Relaxed structures from a DFT study of Sn on W's site beside a vacancy of Se in free-standing monolayer 2H-WSe2

They can include metastable forms and reference structures, such as a clean host or a free molecule. Learned potentials proposed many of the starting structures, and made any amorphous part.

A slab (Se71SnW35, charge +1, net moment 1 μB), relaxed in r2SCAN+rVV10:
107
Lattice="19.7951 0 0 -9.8975 17.143 0 0 0 19" pbc="T T F"
Se -0.004 2.149 7.607
Se 3.305 1.894 7.935
Se 16.486 1.896 7.935
Se -1.689 4.846 7.86
Se 1.687 4.844 7.86
Se 0 7.673 7.946
Se 6.6 1.911 7.995
Se 9.897 1.915 8.009
Se 13.193 1.911 7.996
Se 4.962 4.769 7.979
Se 8.251 4.767 8.015
Se 11.542 4.767 8.015
Se 14.831 4.77 7.979
Se -3.316 7.64 7.983
Se 3.315 7.64 7.984
Se 6.607 7.625 8.013
Se 9.897 7.623 8.03
Se 13.187 7.625 8.013
Se -4.951 10.474 8.02
Se -1.653 10.497 7.994
Se 1.654 10.497 7.994
Se 4.952 10.475 8.021
Se 8.253 10.479 8.041
Se 11.542 10.478 8.04
Se -6.572 13.306 8.018
Se -3.293 13.334 8.019
Se 0.001 13.342 8.004
Se 3.294 13.335 8.02
Se 6.574 13.309 8.019
Se -4.916 16.171 7.987
Se -1.642 16.197 8.007
Se 1.643 16.197 8.007
Se 4.917 16.172 7.987
Se 9.897 13.352 8.08
Se -8.231 16.154 8.078
Se 8.237 16.161 8.083
W 1.558 2.948 9.448
W -1.563 2.951 9.448
W 3.372 0.005 9.646
W 16.421 0.007 9.648
W 4.925 2.867 9.635
W 14.868 2.868 9.636
W -3.287 5.712 9.626
W -0.001 5.718 9.555
W 3.286 5.71 9.626
W -1.65 8.578 9.641
W 1.649 8.578 9.641
W 6.598 0.004 9.666
W 9.897 0.013 9.674
W 13.197 0.005 9.667
W 8.241 2.858 9.675
W 11.552 2.858 9.675
W 6.589 5.717 9.671
W 9.897 5.713 9.687
W 13.204 5.717 9.671
W 4.948 8.563 9.675
W 8.243 8.568 9.697
W 11.551 8.568 9.697
W 14.847 8.563 9.675
W -6.587 11.419 9.701
W -3.293 11.426 9.678
W 0.001 11.433 9.666
W 3.293 11.426 9.679
W 6.588 11.421 9.702
W 9.898 11.425 9.717
W -8.174 14.223 9.724
W 8.176 14.224 9.726
W -4.941 14.287 9.688
W -1.642 14.292 9.676
W 1.642 14.293 9.676
W 4.943 14.289 9.689
Sn 0 0.402 9.851
Se 3.148 1.95 11.224
Se 16.644 1.952 11.225
Se -1.583 4.715 11.236
Se 1.581 4.713 11.236
Se 6.561 1.917 11.325
Se 9.897 1.913 11.343
Se 13.232 1.918 11.325
Se 4.916 4.754 11.312
Se 8.236 4.759 11.343
Se 11.558 4.76 11.343
Se 14.877 4.755 11.312
Se -3.276 7.596 11.313
Se 0 7.588 11.276
Se 3.275 7.595 11.313
Se -1.64 10.463 11.33
Se 1.64 10.463 11.33
Se -3.281 13.333 11.344
Se 0 13.333 11.342
Se 3.281 13.333 11.344
Se -4.924 16.208 11.349
Se -1.648 16.203 11.338
Se 1.648 16.203 11.338
Se 6.584 7.607 11.352
Se 9.897 7.61 11.36
Se 13.21 7.607 11.352
Se -4.928 10.456 11.352
Se 4.928 10.456 11.351
Se 8.239 10.465 11.372
Se 11.556 10.464 11.373
Se -6.54 13.297 11.392
Se 6.541 13.299 11.393
Se 9.898 13.343 11.374
Se -8.14 16.144 11.386
Se 8.14 16.149 11.388
Se 4.924 16.209 11.35

A slab (Se71SnW35, charge +1, net moment 3 μB), relaxed in r2SCAN+rVV10:
107
Lattice="19.7951 0 0 -9.8975 17.143 0 0 0 19" pbc="T T F"
Se -0.002 2.124 7.618
Se -1.683 4.838 7.849
Se 3.304 1.893 7.928
Se 16.489 1.894 7.927
Se 1.681 4.836 7.85
Se 0 7.667 7.932
Se 6.599 1.91 7.979
Se 9.897 1.914 7.988
Se 13.195 1.911 7.979
Se 4.959 4.769 7.961
Se 8.251 4.766 7.995
Se 11.543 4.766 7.995
Se 14.834 4.77 7.961
Se -3.315 7.638 7.966
Se 3.314 7.637 7.966
Se 6.606 7.624 7.994
Se 9.897 7.623 8.009
Se 13.189 7.624 7.994
Se -4.952 10.474 8
Se -1.653 10.494 7.974
Se 1.653 10.494 7.974
Se 4.952 10.474 8
Se 8.251 10.478 8.019
Se 11.544 10.478 8.019
Se -6.575 13.31 7.991
Se -3.296 13.334 8
Se 0 13.34 7.983
Se 3.296 13.334 8
Se 6.576 13.311 7.991
Se -4.921 16.171 7.967
Se -1.643 16.196 7.987
Se 1.643 16.196 7.987
Se 4.921 16.172 7.967
Se 9.898 13.347 8.055
Se -8.246 16.166 8.075
Se 8.249 16.169 8.075
W -1.564 2.948 9.45
W 1.56 2.946 9.451
W 0 5.715 9.547
W 3.378 0.001 9.637
W 6.597 0.001 9.647
W 13.198 0.002 9.647
W 16.417 0.002 9.636
W 4.926 2.868 9.622
W 14.867 2.869 9.621
W -3.286 5.709 9.61
W 3.285 5.709 9.61
W -1.65 8.577 9.624
W 1.65 8.577 9.624
W 0 11.432 9.646
W 9.897 0.012 9.654
W 8.243 2.857 9.655
W 11.551 2.857 9.655
W 6.589 5.715 9.652
W 9.897 5.713 9.666
W 13.205 5.715 9.652
W 4.947 8.563 9.656
W 8.242 8.567 9.676
W 11.553 8.567 9.676
W 14.847 8.564 9.656
W -6.587 11.426 9.679
W -3.293 11.424 9.658
W 3.293 11.424 9.658
W 6.587 11.426 9.68
W 9.897 11.421 9.694
W -8.173 14.218 9.701
W 8.174 14.22 9.701
W -4.948 14.288 9.668
W -1.641 14.291 9.655
W 1.642 14.291 9.655
W 4.948 14.289 9.668
Sn 0.003 0.412 9.881
Se 3.164 1.944 11.214
Se 16.63 1.945 11.213
Se -1.585 4.716 11.231
Se 1.583 4.715 11.231
Se 6.566 1.915 11.306
Se 9.897 1.912 11.323
Se 13.228 1.915 11.306
Se 4.918 4.756 11.296
Se 8.237 4.759 11.323
Se 11.557 4.759 11.323
Se 14.876 4.757 11.296
Se -3.277 7.597 11.295
Se 0 7.59 11.262
Se 3.276 7.596 11.295
Se 6.585 7.607 11.332
Se 9.897 7.611 11.338
Se 13.21 7.607 11.331
Se -4.93 10.458 11.33
Se -1.64 10.463 11.311
Se 1.64 10.463 11.311
Se 4.93 10.458 11.33
Se 8.239 10.465 11.35
Se 11.556 10.465 11.35
Se -3.283 13.332 11.322
Se 0 13.331 11.321
Se 3.284 13.333 11.322
Se 9.897 13.342 11.346
Se -4.92 16.203 11.335
Se -1.647 16.201 11.317
Se 1.647 16.201 11.317
Se 4.921 16.204 11.335
Se -6.543 13.302 11.376
Se 6.544 13.303 11.376
Se -8.14 16.145 11.382
Se 8.143 16.149 11.38

A slab (Se71SnW35, charge +1, net moment 1 μB), relaxed in HSE06:
107
Lattice="19.7233 0 0 -9.8616 17.0809 0 0 0 19" pbc="T T F"
Se -0.002 2.145 7.614
Se 3.298 1.886 7.937
Se 16.424 1.886 7.938
Se -1.681 4.828 7.861
Se 1.68 4.827 7.862
Se 0 7.647 7.946
Se 6.578 1.903 7.995
Se 9.862 1.907 8.006
Se 13.146 1.903 7.995
Se 8.222 4.75 8.013
Se 11.501 4.75 8.013
Se 4.944 4.754 7.976
Se 14.778 4.754 7.977
Se -3.303 7.612 7.984
Se 3.303 7.612 7.984
Se 6.583 7.598 8.012
Se 9.862 7.595 8.028
Se 13.14 7.598 8.013
Se -4.933 10.436 8.019
Se 4.934 10.436 8.019
Se 8.222 10.439 8.04
Se 11.502 10.439 8.04
Se -1.647 10.458 7.993
Se 1.648 10.458 7.993
Se -6.551 13.259 8.017
Se -3.282 13.285 8.018
Se 0.001 13.292 8.002
Se 3.283 13.285 8.019
Se 6.552 13.261 8.018
Se -4.895 16.11 7.983
Se -1.635 16.136 8.005
Se 1.636 16.136 8.005
Se 4.897 16.11 7.984
Se 9.862 13.298 8.078
Se -8.203 16.102 8.085
Se 8.208 16.105 8.089
W -1.558 2.941 9.447
W 1.555 2.939 9.447
W 3.37 0.002 9.644
W 16.353 0.003 9.647
W 4.909 2.86 9.63
W 14.813 2.861 9.631
W -3.275 5.69 9.623
W 0 5.701 9.553
W 3.274 5.689 9.623
W -1.643 8.547 9.637
W 1.643 8.547 9.637
W 6.576 0.002 9.661
W 9.862 0.012 9.668
W 13.148 0.002 9.661
W 8.213 2.847 9.669
W 11.51 2.847 9.669
W 6.565 5.695 9.666
W 9.861 5.693 9.681
W 13.157 5.695 9.666
W 4.929 8.533 9.671
W 8.214 8.536 9.692
W 11.509 8.536 9.692
W 14.794 8.533 9.671
W -6.561 11.379 9.697
W -3.281 11.383 9.674
W 0 11.392 9.661
W 3.282 11.383 9.674
W 6.562 11.38 9.697
W 9.862 11.379 9.713
W -8.146 14.168 9.721
W -4.924 14.235 9.684
W -1.635 14.239 9.671
W 1.636 14.24 9.671
W 4.926 14.236 9.685
W 8.148 14.168 9.722
Sn 0 0.384 9.863
Se 3.146 1.941 11.216
Se 16.577 1.942 11.218
Se -1.576 4.699 11.231
Se 1.576 4.698 11.231
Se 6.54 1.909 11.315
Se 9.861 1.906 11.334
Se 13.182 1.91 11.315
Se 4.899 4.738 11.305
Se 8.207 4.742 11.334
Se 11.516 4.742 11.334
Se 14.823 4.739 11.306
Se -3.264 7.568 11.306
Se 0 7.562 11.271
Se 3.264 7.568 11.306
Se 6.561 7.579 11.343
Se 13.162 7.579 11.343
Se -4.91 10.418 11.345
Se -1.634 10.425 11.322
Se 1.634 10.425 11.322
Se 4.91 10.418 11.344
Se -3.269 13.284 11.336
Se 0 13.284 11.334
Se 3.27 13.284 11.336
Se -4.9 16.146 11.344
Se -1.64 16.143 11.329
Se 1.641 16.143 11.329
Se 4.9 16.147 11.345
Se 9.862 7.582 11.352
Se 8.208 10.425 11.364
Se 11.516 10.425 11.364
Se -6.517 13.25 11.385
Se 6.518 13.25 11.386
Se 9.862 13.288 11.366
Se -8.103 16.089 11.383
Se 8.104 16.09 11.385

A slab (Se71SnW35, charge +1, net moment 3 μB), relaxed in HSE06:
107
Lattice="19.7233 0 0 -9.8616 17.0809 0 0 0 19" pbc="T T F"
Se -0.001 2.122 7.621
Se 3.296 1.885 7.932
Se 16.427 1.885 7.932
Se -1.675 4.819 7.854
Se 1.675 4.819 7.854
Se 0 7.642 7.934
Se 6.577 1.903 7.98
Se 9.862 1.907 7.988
Se 13.147 1.903 7.981
Se 8.221 4.75 7.996
Se 11.502 4.75 7.996
Se 4.942 4.754 7.962
Se 14.781 4.754 7.962
Se -3.302 7.61 7.969
Se 3.302 7.61 7.969
Se 6.582 7.597 7.996
Se 9.862 7.596 8.011
Se 13.141 7.597 7.996
Se -4.934 10.436 8.002
Se 4.934 10.436 8.002
Se 8.221 10.44 8.021
Se 11.503 10.44 8.021
Se -1.647 10.456 7.976
Se 1.647 10.456 7.976
Se -6.551 13.262 7.992
Se -3.284 13.285 8.002
Se 0 13.291 7.984
Se 3.284 13.285 8.002
Se 6.552 13.262 7.992
Se -4.899 16.111 7.967
Se -1.636 16.136 7.987
Se 1.637 16.136 7.987
Se 4.9 16.111 7.967
Se 9.862 13.297 8.059
Se -8.216 16.111 8.082
Se 8.218 16.112 8.082
W 1.556 2.935 9.45
W -1.556 2.936 9.45
W 0 5.698 9.546
W 3.374 0 9.636
W 6.575 0 9.644
W 13.149 -0.001 9.645
W 16.35 0 9.636
W 4.911 2.862 9.619
W 14.812 2.862 9.619
W -3.274 5.688 9.609
W 3.274 5.688 9.609
W -1.643 8.546 9.622
W 1.643 8.546 9.622
W 0 11.39 9.644
W 9.862 0.012 9.651
W 8.214 2.847 9.652
W 11.509 2.847 9.652
W 6.565 5.695 9.65
W 9.862 5.693 9.664
W 13.158 5.695 9.65
W 4.929 8.533 9.655
W 8.212 8.536 9.674
W 11.511 8.536 9.674
W 14.794 8.533 9.655
W -6.562 11.385 9.678
W -3.281 11.382 9.656
W 3.281 11.382 9.656
W 6.563 11.385 9.678
W 9.862 11.376 9.693
W -8.141 14.165 9.701
W -4.929 14.237 9.666
W -1.634 14.239 9.653
W 1.635 14.239 9.653
W 4.93 14.237 9.667
W 8.141 14.165 9.701
Sn 0.001 0.392 9.89
Se 3.159 1.938 11.208
Se 16.564 1.938 11.208
Se -1.578 4.7 11.227
Se 1.578 4.699 11.226
Se 6.544 1.908 11.299
Se 9.862 1.905 11.317
Se 13.179 1.908 11.299
Se 4.901 4.74 11.292
Se 8.208 4.742 11.317
Se 11.516 4.742 11.317
Se 14.822 4.741 11.292
Se -3.265 7.569 11.29
Se 0 7.564 11.258
Se 3.265 7.569 11.29
Se 6.561 7.58 11.326
Se 9.862 7.583 11.333
Se 13.162 7.58 11.326
Se -4.912 10.42 11.326
Se -1.634 10.425 11.306
Se 1.635 10.425 11.306
Se 4.912 10.42 11.326
Se 8.208 10.427 11.345
Se 11.515 10.427 11.345
Se -3.27 13.284 11.316
Se 0 13.283 11.316
Se 3.271 13.284 11.316
Se 9.862 13.291 11.34
Se -4.897 16.143 11.331
Se -1.639 16.142 11.311
Se 1.64 16.142 11.311
Se 4.898 16.143 11.331
Se -6.518 13.254 11.373
Se 6.519 13.254 11.373
Se -8.102 16.089 11.379
Se 8.104 16.09 11.379

A slab (Se71SnW35, charge +1, net moment 1 μB), relaxed in HSE06:
107
Lattice="19.7233 0 0 -9.8616 17.0809 0 0 0 19" pbc="T T F"
Se -0.007 2.144 7.601
Se 3.287 1.881 7.944
Se -1.68 4.823 7.866
Se 1.674 4.819 7.868
Se 6.575 1.899 7.999
Se 9.86 1.905 8.012
Se 13.146 1.903 8.006
Se 16.428 1.887 7.954
Se 4.941 4.747 7.982
Se 8.22 4.747 8.018
Se 11.501 4.747 8.018
Se 14.78 4.751 7.985
Se -3.301 7.61 7.989
Se 0.001 7.644 7.952
Se 3.303 7.608 7.988
Se 6.582 7.595 8.013
Se 9.861 7.592 8.03
Se 13.142 7.595 8.017
Se -4.93 10.434 8.021
Se 4.937 10.438 8.022
Se 8.224 10.438 8.042
Se 11.506 10.434 8.038
Se -1.644 10.457 7.998
Se 1.651 10.458 7.997
Se -6.548 13.255 8.017
Se -3.279 13.283 8.021
Se 0.003 13.292 8.007
Se 3.288 13.289 8.026
Se 6.559 13.272 8.02
Se -4.893 16.106 7.986
Se -1.635 16.135 8.011
Se 1.638 16.137 8.013
Se 4.898 16.115 7.99
Se 9.859 13.292 8.076
Se -8.21 16.102 8.088
Se 8.216 16.125 8.092
W 1.55 2.94 9.456
W -1.563 2.952 9.466
W 4.907 2.853 9.635
W 14.813 2.861 9.643
W -3.274 5.69 9.63
W -0.002 5.697 9.56
W 3.27 5.685 9.628
W -1.642 8.546 9.642
W 1.645 8.547 9.641
W -6.499 17.072 9.643
W 6.573 -0.001 9.666
W 9.862 0.011 9.676
W 13.15 0.001 9.671
W 16.352 -0.001 9.657
W 8.209 2.844 9.674
W 11.507 2.846 9.677
W 6.562 5.694 9.669
W 9.861 5.691 9.685
W 13.157 5.694 9.672
W -4.928 8.532 9.675
W 4.932 8.532 9.673
W 8.212 8.533 9.693
W 11.509 8.534 9.694
W -6.56 11.374 9.698
W -3.28 11.382 9.678
W 0.004 11.391 9.666
W 3.285 11.383 9.677
W 6.565 11.386 9.697
W 9.869 11.374 9.712
W -8.148 14.169 9.718
W -4.923 14.232 9.686
W -1.634 14.237 9.676
W 1.637 14.24 9.677
W 4.932 14.243 9.691
W 8.161 14.164 9.728
Sn -0.031 0.394 9.856
Se 3.138 1.937 11.219
Se 16.575 1.944 11.229
Se -1.579 4.709 11.246
Se 1.574 4.699 11.24
Se 6.537 1.906 11.321
Se 9.858 1.905 11.341
Se 13.18 1.91 11.324
Se 4.897 4.733 11.308
Se 8.204 4.74 11.337
Se 11.514 4.742 11.34
Se 14.822 4.741 11.314
Se -3.264 7.57 11.311
Se 0.002 7.563 11.275
Se 3.266 7.567 11.308
Se 6.561 7.578 11.346
Se 13.162 7.579 11.346
Se -4.909 10.418 11.348
Se -1.632 10.425 11.326
Se 1.638 10.424 11.326
Se 4.916 10.419 11.345
Se -3.269 13.282 11.34
Se 0.002 13.282 11.339
Se 3.275 13.284 11.339
Se -4.907 16.143 11.347
Se -1.642 16.14 11.334
Se 1.64 16.141 11.337
Se 9.861 7.581 11.354
Se 8.211 10.425 11.362
Se 11.519 10.422 11.366
Se -6.52 13.249 11.385
Se 6.526 13.255 11.391
Se 9.863 13.28 11.368
Se -8.123 16.091 11.375
Se 4.903 16.147 11.358
Se 8.112 16.092 11.399

A slab (Se71SnW35, net moment 2 μB), relaxed in HSE06:
107
Lattice="19.7233 0 0 -9.8616 17.0809 0 0 0 19" pbc="T T F"
Se -0.011 2.133 7.598
Se 16.431 1.891 7.941
Se -1.674 4.826 7.873
Se 1.674 4.785 7.897
Se 3.291 1.905 7.972
Se 6.568 1.905 8.021
Se 9.855 1.907 8.026
Se 13.144 1.903 8.007
Se 8.217 4.747 8.032
Se 11.5 4.748 8.027
Se 4.942 4.75 8.005
Se 14.782 4.753 7.987
Se -3.299 7.61 7.993
Se 0.004 7.639 7.959
Se 3.298 7.602 7.999
Se 6.58 7.595 8.027
Se 9.86 7.592 8.039
Se 13.142 7.595 8.023
Se -4.928 10.433 8.027
Se 4.93 10.434 8.026
Se 8.22 10.439 8.043
Se 11.505 10.436 8.042
Se -1.646 10.458 8.004
Se 1.646 10.456 8.004
Se -6.54 13.252 8.019
Se -3.283 13.291 8.029
Se -0.004 13.295 8.015
Se 3.278 13.286 8.025
Se 6.545 13.261 8.004
Se -4.926 16.128 8.018
Se -1.648 16.14 8.023
Se 1.628 16.138 8.017
Se 4.887 16.111 7.98
Se 9.865 13.297 8.076
Se -8.204 16.074 8.059
Se 8.203 16.113 8.064
W -1.552 2.945 9.453
W 1.557 2.91 9.509
W 14.818 2.859 9.637
W -3.273 5.691 9.633
W 0.002 5.698 9.57
W 3.27 5.69 9.645
W -1.641 8.546 9.648
W 1.643 8.547 9.65
W 6.499 17.077 9.627
W 3.322 0.04 9.665
W 6.568 0.003 9.683
W 9.856 0.009 9.685
W 13.147 -0.001 9.669
W 8.209 2.849 9.69
W 11.511 2.846 9.683
W 4.908 2.863 9.664
W 6.567 5.698 9.686
W 9.861 5.692 9.695
W 13.159 5.693 9.676
W -4.925 8.531 9.679
W 4.926 8.533 9.682
W 8.212 8.538 9.7
W 11.51 8.536 9.699
W -6.559 11.374 9.7
W -3.28 11.386 9.683
W 0 11.392 9.671
W 3.281 11.385 9.681
W 6.56 11.387 9.697
W 9.864 11.377 9.71
W -8.132 14.168 9.718
W -4.928 14.23 9.696
W -1.639 14.241 9.685
W 1.634 14.241 9.68
W 4.927 14.239 9.681
W 8.138 14.173 9.702
Sn 0.111 0.421 9.795
Se 16.59 1.931 11.209
Se -1.577 4.698 11.242
Se 6.541 1.907 11.341
Se 9.862 1.904 11.348
Se 13.189 1.907 11.322
Se 3.156 1.955 11.274
Se 1.574 4.702 11.258
Se 4.901 4.748 11.329
Se 11.519 4.742 11.345
Se 14.827 4.735 11.314
Se -3.262 7.568 11.315
Se 0 7.563 11.283
Se 3.262 7.573 11.321
Se 13.163 7.58 11.349
Se -1.634 10.426 11.331
Se 1.636 10.428 11.331
Se 4.913 10.425 11.348
Se -3.273 13.285 11.348
Se 0 13.284 11.343
Se 3.276 13.288 11.338
Se 9.857 13.298 11.348
Se -1.648 16.141 11.346
Se 1.643 16.142 11.339
Se 4.919 16.148 11.341
Se 8.159 16.125 11.331
Se -4.934 16.154 11.347
Se 8.208 4.745 11.352
Se 6.561 7.587 11.354
Se 9.861 7.586 11.359
Se -4.909 10.417 11.35
Se 8.208 10.434 11.363
Se 11.513 10.428 11.366
Se -6.519 13.243 11.391
Se 6.526 13.265 11.383
Se -8.124 16.059 11.402

A slab (Se71SnW35), relaxed in HSE06:
107
Lattice="19.7233 0 0 -9.8616 17.0809 0 0 0 19" pbc="T T F"
Se -0.076 2.133 7.565
Se 3.247 1.885 7.736
Se 1.648 4.837 7.729
Se 6.569 1.893 7.83
Se 4.921 4.746 7.829
Se -1.713 4.816 7.768
Se -0.009 7.642 7.83
Se -8.14 16.006 7.831
Se -4.849 16.079 7.799
Se 9.859 1.904 7.88
Se 13.144 1.91 7.903
Se 16.398 1.91 7.886
Se 8.208 4.747 7.875
Se 11.491 4.748 7.893
Se 14.765 4.759 7.886
Se -3.306 7.613 7.866
Se 3.295 7.617 7.851
Se 6.571 7.598 7.877
Se 9.849 7.591 7.897
Se 13.135 7.594 7.894
Se -4.916 10.419 7.879
Se 8.215 10.442 7.919
Se 11.502 10.425 7.901
Se -1.631 10.454 7.866
Se 1.662 10.466 7.87
Se 4.944 10.456 7.898
Se -6.527 13.208 7.851
Se -3.253 13.264 7.86
Se 0.028 13.295 7.876
Se 3.321 13.312 7.915
Se 6.598 13.318 7.945
Se 9.834 13.277 7.945
Se -1.613 16.128 7.86
Se 1.667 16.143 7.891
Se 4.979 16.155 7.932
Se 8.417 16.201 8.118
W 1.52 2.934 9.281
W -1.645 2.976 9.423
W -0.024 5.698 9.441
W -6.546 17.018 9.375
W 9.865 0.006 9.539
W 4.877 2.825 9.451
W 8.186 2.84 9.524
W -3.293 5.72 9.527
W 3.254 5.686 9.481
W 6.545 5.686 9.522
W -4.928 8.538 9.548
W 4.925 8.536 9.538
W -1.647 8.552 9.518
W 1.644 8.552 9.51
W -3.272 11.381 9.536
W 0.013 11.394 9.534
W -8.146 14.159 9.524
W -4.902 14.209 9.507
W -1.628 14.233 9.528
W -3.283 17.078 9.497
W 13.154 0.011 9.567
W 16.41 0.071 9.623
W 11.489 2.854 9.555
W 14.783 2.881 9.56
W 9.843 5.689 9.551
W 13.133 5.702 9.555
W 8.203 8.528 9.561
W 11.497 8.533 9.561
W -6.545 11.352 9.55
W 3.293 11.394 9.555
W 6.567 11.393 9.581
W 9.874 11.371 9.581
W 1.651 14.248 9.555
W 4.951 14.259 9.599
W 8.217 14.182 9.662
Sn -0.289 0.585 9.979
Se 3.09 1.88 10.998
Se 1.567 4.68 11.084
Se 4.874 4.698 11.142
Se 0.002 7.57 11.147
Se -8.203 16.086 11.074
Se -4.953 16.143 11.133
Se 6.5 1.893 11.153
Se 9.828 1.903 11.2
Se 13.142 1.919 11.221
Se 16.495 2.005 11.205
Se 8.178 4.731 11.191
Se 11.486 4.748 11.217
Se -1.604 4.762 11.16
Se 14.791 4.778 11.212
Se -3.271 7.599 11.199
Se 3.262 7.561 11.17
Se 6.547 7.566 11.205
Se 9.847 7.578 11.22
Se 13.148 7.593 11.218
Se -4.902 10.426 11.213
Se -1.628 10.436 11.193
Se 1.642 10.429 11.197
Se 4.916 10.418 11.219
Se 8.213 10.419 11.231
Se 11.528 10.419 11.228
Se -6.512 13.251 11.204
Se -3.271 13.287 11.189
Se 0.002 13.288 11.202
Se 3.28 13.291 11.225
Se 9.907 13.256 11.247
Se -1.657 16.138 11.182
Se 1.635 16.145 11.216
Se 6.543 13.253 11.285
Se 4.911 16.17 11.26
Se 8.075 16.055 11.435

A slab (Se71SnW35), relaxed in HSE06:
107
Lattice="19.7233 0 0 -9.8616 17.0809 0 0 0 19" pbc="T T F"
Se 0.053 2.1 7.576
Se 16.458 1.886 7.784
Se -1.651 4.813 7.768
Se 1.696 4.795 7.806
Se 8.11 16.025 7.84
Se 4.843 16.086 7.826
Se 3.318 1.909 7.905
Se 6.574 1.909 7.927
Se 9.856 1.905 7.908
Se 13.145 1.897 7.866
Se 8.224 4.748 7.921
Se 11.507 4.748 7.903
Se 14.795 4.75 7.859
Se 4.95 4.755 7.913
Se -3.295 7.607 7.88
Se 0.005 7.63 7.861
Se 3.299 7.603 7.897
Se 6.582 7.593 7.92
Se 9.866 7.593 7.924
Se 13.147 7.596 7.904
Se -4.94 10.446 7.921
Se 1.631 10.446 7.894
Se 4.916 10.418 7.909
Se 8.219 10.431 7.924
Se 11.504 10.443 7.934
Se -1.659 10.457 7.896
Se 6.515 13.214 7.864
Se -6.572 13.297 7.942
Se -3.309 13.303 7.934
Se -0.026 13.29 7.903
Se 3.249 13.265 7.89
Se -4.966 16.148 7.949
Se -1.665 16.141 7.916
Se 1.608 16.129 7.889
Se 9.883 13.297 7.964
Se -8.346 16.158 8.099
W -1.532 2.922 9.34
W 1.623 2.941 9.448
W 6.51 17.04 9.419
W 14.831 2.838 9.49
W -3.262 5.681 9.514
W 0.015 5.691 9.476
W -1.645 8.544 9.54
W 1.642 8.545 9.548
W 4.903 14.215 9.534
W 8.116 14.166 9.532
W 3.274 17.076 9.528
W 6.569 0.008 9.59
W 9.854 0.006 9.567
W 3.32 0.067 9.632
W 11.524 2.843 9.554
W 4.933 2.875 9.584
W 8.224 2.853 9.583
W 3.283 5.706 9.556
W 6.582 5.702 9.583
W 9.872 5.691 9.578
W 13.169 5.688 9.551
W 4.925 8.533 9.576
W 8.218 8.538 9.586
W 11.515 8.534 9.584
W 14.796 8.53 9.564
W -6.569 11.388 9.599
W -3.29 11.389 9.579
W -0.012 11.389 9.561
W 3.269 11.379 9.563
W 6.549 11.365 9.575
W 9.852 11.377 9.596
W -4.943 14.245 9.615
W -1.649 14.244 9.579
W 1.624 14.234 9.556
W -8.162 14.179 9.664
Sn 0.239 0.532 9.921
Se 16.596 1.882 11.049
Se -1.577 4.678 11.129
Se 8.177 16.107 11.118
Se 6.573 1.914 11.247
Se 9.884 1.903 11.229
Se 13.206 1.896 11.184
Se 3.214 1.99 11.226
Se 1.595 4.738 11.184
Se 8.229 4.748 11.244
Se 11.535 4.734 11.221
Se 14.837 4.708 11.179
Se 4.924 4.77 11.238
Se -3.266 7.558 11.199
Se -0.005 7.564 11.18
Se 3.267 7.589 11.226
Se 6.571 7.594 11.246
Se 9.87 7.584 11.243
Se 13.168 7.57 11.231
Se -4.918 10.415 11.24
Se -1.643 10.424 11.224
Se 1.628 10.431 11.222
Se 4.904 10.427 11.236
Se 8.2 10.431 11.25
Se -3.277 13.285 11.248
Se -0.004 13.284 11.229
Se 3.269 13.287 11.214
Se 6.513 13.264 11.234
Se 9.818 13.292 11.237
Se -1.639 16.142 11.241
Se 1.648 16.138 11.213
Se 4.936 16.141 11.171
Se 11.504 10.427 11.253
Se -6.528 13.242 11.308
Se -4.912 16.162 11.275
Se -8.074 16.05 11.424

A slab (Se71SnW35, charge -1, net moment 1 μB), relaxed in r2SCAN+rVV10:
107
Lattice="19.7951 0 0 -9.8975 17.143 0 0 0 19" pbc="T T F"
Se -0.004 2.135 7.584
Se -1.683 4.809 7.914
Se 1.675 4.808 7.915
Se 3.302 1.915 7.967
Se 6.591 1.912 8.039
Se 13.195 1.912 8.038
Se 16.486 1.916 7.966
Se 4.956 4.77 8.022
Se 14.831 4.77 8.021
Se -3.31 7.63 8.019
Se 3.303 7.63 8.019
Se -0.003 7.66 7.983
Se -1.653 10.492 8.028
Se 1.647 10.492 8.028
Se -6.553 13.294 8.023
Se -3.29 13.336 8.047
Se -0.003 13.343 8.04
Se 3.283 13.337 8.047
Se 6.546 13.294 8.022
Se -4.942 16.184 8.028
Se -1.651 16.199 8.044
Se 1.642 16.199 8.043
Se 4.933 16.184 8.026
Se 9.893 1.914 8.054
Se 8.246 4.765 8.056
Se 11.541 4.765 8.055
Se 6.6 7.623 8.051
Se 9.894 7.622 8.066
Se 13.188 7.624 8.05
Se -4.945 10.467 8.051
Se 4.938 10.467 8.051
Se 8.247 10.48 8.065
Se 11.541 10.48 8.065
Se 9.895 13.367 8.107
Se -8.224 16.125 8.053
Se 8.217 16.128 8.052
W -1.563 2.91 9.506
W 1.556 2.907 9.507
W -0.004 5.715 9.596
W 3.327 0.048 9.662
W 6.589 0.001 9.701
W 9.893 0.006 9.713
W 13.198 0.001 9.701
W 16.458 0.048 9.66
Sn -0.004 0.447 9.725
W 4.916 2.871 9.677
W 8.234 2.859 9.715
W 11.552 2.859 9.715
W 14.871 2.871 9.676
W -3.286 5.712 9.666
W 3.278 5.712 9.666
W 6.586 5.717 9.71
W 9.894 5.713 9.724
W 13.201 5.717 9.709
W -4.942 8.56 9.708
W -1.65 8.574 9.676
W 1.643 8.574 9.676
W 4.935 8.56 9.708
W 8.238 8.573 9.726
W 11.549 8.573 9.726
W -6.582 11.42 9.723
W -3.292 11.427 9.708
W -0.003 11.432 9.698
W 3.285 11.427 9.708
W 6.575 11.421 9.722
W 9.894 11.427 9.732
W -8.132 14.231 9.724
W 8.126 14.231 9.723
W -4.946 14.276 9.711
W -1.646 14.294 9.709
W 1.639 14.294 9.709
W 4.939 14.277 9.71
Se 3.15 1.952 11.281
Se 16.638 1.953 11.279
Se -1.585 4.702 11.271
Se 1.577 4.701 11.271
Se -3.274 7.595 11.35
Se -0.003 7.585 11.313
Se 3.267 7.594 11.35
Se 6.552 1.912 11.361
Se 9.894 1.91 11.378
Se 13.235 1.912 11.361
Se 4.911 4.758 11.351
Se 8.231 4.761 11.38
Se 11.556 4.761 11.38
Se 14.877 4.758 11.35
Se 6.58 7.614 11.381
Se 9.894 7.618 11.388
Se 13.208 7.614 11.381
Se -4.929 10.457 11.377
Se -1.643 10.463 11.361
Se 1.637 10.463 11.361
Se 4.923 10.458 11.377
Se 8.238 10.479 11.391
Se 11.55 10.478 11.392
Se -6.541 13.298 11.416
Se -3.287 13.336 11.373
Se -0.003 13.333 11.372
Se 3.281 13.337 11.372
Se 6.534 13.299 11.416
Se 9.894 13.376 11.351
Se -8.195 16.146 11.368
Se 8.188 16.148 11.367
Se -4.97 16.215 11.358
Se -1.66 16.201 11.373
Se 1.652 16.201 11.372
Se 4.961 16.216 11.357
